Relaxed crystal structures

Ba3SrSnO6 (R-3c), relaxed in r2SCAN:
{"group": "R-3c", "cell": {"a": 10.413, "c": 12.301}, "sites": [["Sr", "6a", 0, 0, 0.25], ["Ba", "18e", 0.3588, 0, 0.25], ["Sn", "6b", 0, 0, 0], ["O", "36f", 0.0208, 0.1737, 0.398]]}

SrNdMgTaO6 (Pc), relaxed in r2SCAN:
{"group": "Pc", "cell": {"a": 5.579, "b": 5.675, "c": 9.674, "beta": 125.15}, "sites": [["Sr", "2a", 0, 0.2214, 0], ["Nd", "2a", 0.4803, 0.3006, 0.4981], ["Mg", "2a", 0.2435, 0.2457, 0.7499], ["Ta", "2a", 0.7448, 0.2443, 0.2504], ["O", "2a", 0.0023, 0.4798, 0.7912], ["O", "2a", 0.0798, 0.0499, 0.2965], ["O", "2a", 0.4367, 0.4644, 0.2151], ["O", "2a", 0.5034, 0.041, 0.704], ["O", "2a", 0.5658, 0.2751, 0.0063], ["O", "2a", 0.8959, 0.2317, 0.4948]]}
